Relaxed crystal structures

LaCuP2 (I4/mmm), relaxed in r2SCAN:
{"group": "I4/mmm", "cell": {"a": 3.848, "c": 20.466}, "sites": [["La", "4e", 0, 0, 0.1162], ["Cu", "4d", 0, 0.5, 0.25], ["P", "4c", 0, 0.5, 0], ["P", "4e", 0, 0, 0.3183]]}

Li2ReP (P4/nmm), relaxed in r2SCAN:
{"group": "P4/nmm", "origin": 2, "cell": {"a": 4.253, "c": 5.508}, "sites": [["Li", "2c", 0.25, 0.25, 0.22], ["Re", "2b", 0.75, 0.25, 0.5], ["Li", "2a", 0.75, 0.25, 0], ["P", "2c", 0.25, 0.25, 0.7093]]}

Li5Ir2P (P4/mmm), no spin, relaxed in r2SCAN:
{"group": "P4/mmm", "cell": {"a": 3.673, "c": 7.875}, "sites": [["Ir", "1a", 0, 0, 0], ["Ir", "1c", 0.5, 0.5, 0], ["Li", "4i", 0, 0.5, 0.2541], ["P", "1b", 0, 0, 0.5], ["Li", "1d", 0.5, 0.5, 0.5]]}

AuBP2 (P42/ncm), relaxed in r2SCAN:
{"group": "P4_2/ncm", "origin": 2, "cell": {"a": 4.461, "c": 13.495}, "sites": [["Au", "4d", 0, 0, 0], ["B", "4b", 0.75, 0.25, 0.75], ["P", "8i", 0.0734, 0.0734, 0.1697]]}
